Relaxed surfaces of ZnWN2 (R3m)

Miller indices refer to the conventional cell with roughly a = 2.9 Å, c = 17.0 Å. A slab's termination, or an adsorbate's site, needn't be the most stable one. Unless it was free, the lattice is the bulk crystal's, which may come from another functional.

A (0001) slab (6 N, 3 W and 3 Zn atoms), relaxed in r2SCAN with the first 6 atoms held:
12
Lattice="2.9241 0 0 -1.462 2.5323 0 0 0 30.5116" pbc="T T F"
Zn 0 0 11.804
N 0 1.688 13.039
W 1.462 0.844 14.374
N 0 1.688 15.589
Zn 0 1.688 17.473
N 1.462 0.844 18.708
N 0 0 7.589
W 0 1.688 8.65
N 0 0 9.93
W 0 0 20.049
N 1.462 0.844 21.233
Zn 1.462 0.844 23.213

A (11-20) slab (14 N, 7 W and 7 Zn atoms), relaxed in r2SCAN:
28
Lattice="5.0647 0 0 1.6882 5.6688 0 0 0 23.5122" pbc="T T F"
Zn 3.466 3.347 7.096
N 3.49 1.378 7.362
N 5.205 4.296 7.362
W 4.767 0.043 7.49
Zn 0.948 3.021 8.599
W 2.474 0 8.828
N 0.842 1.162 8.847
N 2.557 4.324 8.882
Zn 3.417 3.041 10.224
N 3.326 1.151 10.297
N 5.04 4.308 10.279
W 1.675 5.616 10.305
N 0.812 1.165 11.756
Zn 5.902 3.057 11.756
N 2.502 4.284 11.756
W 4.186 5.611 11.756
N 3.326 1.151 13.215
N 5.04 4.308 13.234
W 1.675 5.616 13.207
Zn 3.417 3.041 13.288
N 2.557 4.324 14.631
W 2.474 0 14.684
N 0.842 1.162 14.665
Zn 0.948 3.021 14.913
W 4.767 0.043 16.022
N 3.49 1.378 16.15
N 5.205 4.296 16.15
Zn 3.466 3.347 16.416

A (0001) slab (12 N, 6 W and 6 Zn atoms), relaxed in r2SCAN with the first 12 atoms held:
24
Lattice="2.9241 0 0 0 5.0647 0 0 0 31.7465" pbc="T T F"
Zn 0 1.688 13.039
Zn 1.462 4.221 13.039
N 1.462 0.844 14.274
N 0 3.376 14.274
W 0 0 15.609
W 1.462 2.532 15.609
N 1.462 0.844 16.824
N 0 3.376 16.824
Zn 1.462 0.844 18.708
Zn 0 3.376 18.708
N 0 0 19.943
N 1.462 2.532 19.943
Zn 0 0.082 7.53
N 1.462 4.277 8.674
N 0 1.65 8.756
W 0 3.359 9.901
W 1.462 0.867 9.992
N 1.462 4.203 11.15
N 0 1.717 11.184
W 0 1.675 21.326
W 1.462 4.228 21.252
N 1.462 2.587 22.525
N 0 5.033 22.474
Zn 0 3.495 23.823

A (0 1 -1 11) slab (16 N, 8 W and 8 Zn atoms), relaxed in r2SCAN with the first 12 atoms held:
32
Lattice="2.9241 0 0 1.462 10.8789 0 0 0 25.1221" pbc="T T F"
N 1.462 1.425 10.866
Zn 2.924 4.568 11.154
N 2.924 6.653 11.329
W 2.924 8.789 11.588
N 1.462 10.143 12.185
Zn 1.462 2.407 12.474
N 1.462 4.491 12.648
W 1.462 6.628 12.908
N 2.924 7.982 13.505
Zn 2.924 0.246 13.793
N 2.924 2.33 13.968
W 2.924 4.467 14.227
N 2.924 2.561 7.435
Zn 2.921 9.464 7.689
W 2.924 4.399 7.934
N 1.462 5.702 7.938
Zn 1.461 7.525 8.668
N 1.462 0.164 8.786
W 1.462 2.203 8.903
N 2.924 3.542 9.644
N 1.462 8.864 10.116
W 2.924 0.068 10.252
N 1.462 5.797 14.862
N 1.462 0.225 15.197
Zn 2.924 8.738 15.249
W 1.462 2.349 15.558
N 2.924 3.645 16.176
N 1.462 9.113 16.649
W 2.924 0.154 16.743
Zn 2.924 5.524 16.694
Zn 1.462 7.345 17.368
N 1.462 1.114 17.512

A (01-12) slab (24 N, 12 W and 12 Zn atoms), relaxed in r2SCAN with the first 18 atoms held:
48
Lattice="5.8482 0 0 2.9241 5.9149 0 0 0 29.3019" pbc="T T F"
N 2.924 3.207 12.224
N 5.848 3.207 12.224
N 2.924 0.764 12.952
N 5.848 0.764 12.952
W 1.462 2.169 13.414
W 4.386 2.169 13.414
Zn 2.924 4.873 13.489
Zn 5.848 4.873 13.489
N 4.386 3.93 14.651
N 7.31 3.93 14.651
N 1.462 1.486 15.379
N 4.386 1.486 15.379
W 2.924 2.892 15.841
W 5.848 2.892 15.841
Zn 4.386 5.596 15.916
Zn 7.31 5.596 15.916
N 2.924 4.653 17.078
N 5.848 4.653 17.078
N 2.924 1.686 7.559
Zn 2.924 3.564 7.631
N 2.924 5.44 7.872
N 5.848 5.172 8.288
Zn 5.848 3.236 8.452
W 1.501 0.654 8.572
W 4.347 0.654 8.572
N 1.42 2.377 9.829
N 4.428 2.377 9.829
N 1.459 0.021 10.538
N 4.389 0.021 10.538
Zn 4.374 4.076 10.865
Zn 7.322 4.076 10.865
W 2.924 1.438 10.994
W 5.848 1.407 10.995
N 2.924 2.248 17.818
N 5.848 2.255 17.83
W 4.371 3.624 18.264
W 7.326 3.624 18.264
Zn 2.924 0.49 18.403
Zn 5.848 0.486 18.368
N 4.374 5.415 19.359
N 7.323 5.415 19.359
N 4.402 3.105 20.48
N 7.294 3.105 20.48
W 5.848 4.489 20.532
W 2.924 4.629 20.623
Zn 1.638 1.203 21.225
Zn 4.21 1.203 21.225
N 5.848 0.103 21.839

A (0001) slab (24 N, 12 W and 12 Zn atoms), relaxed in r2SCAN with the first 24 atoms held:
48
Lattice="5.0647 0 0 0 5.8482 0 0 0 31.7465" pbc="T T F"
Zn 1.688 0 13.039
Zn 4.221 1.462 13.039
Zn 1.688 2.924 13.039
Zn 4.221 4.386 13.039
N 3.376 0 14.274
N 0.844 1.462 14.274
N 3.376 2.924 14.274
N 0.844 4.386 14.274
W 0 0 15.609
W 2.532 1.462 15.609
W 0 2.924 15.609
W 2.532 4.386 15.609
N 3.376 0 16.824
N 0.844 1.462 16.824
N 3.376 2.924 16.824
N 0.844 4.386 16.824
Zn 3.376 0 18.708
Zn 0.844 1.462 18.708
Zn 3.376 2.924 18.708
Zn 0.844 4.386 18.708
N 0 0 19.943
N 2.532 1.462 19.943
N 0 2.924 19.943
N 2.532 4.386 19.943
Zn 0.076 0.001 7.531
Zn 0.076 2.925 7.531
N 4.271 1.463 8.673
N 4.271 4.387 8.673
N 1.645 0.001 8.755
N 1.646 2.925 8.755
W 3.354 0.001 9.901
W 3.354 2.925 9.901
W 0.862 1.463 9.992
W 0.862 4.387 9.992
N 4.199 1.463 11.149
N 4.199 4.387 11.149
N 1.712 0.001 11.183
N 1.712 2.925 11.183
W 4.217 4.389 21.238
W 4.226 1.464 21.297
W 1.697 2.926 21.337
W 1.676 5.844 21.292
N 2.549 1.438 22.509
N 5.057 2.941 22.497
N 2.558 4.407 22.469
N 5.042 5.821 22.458
Zn 3.185 0.157 23.878
Zn 4.519 4.058 24.018
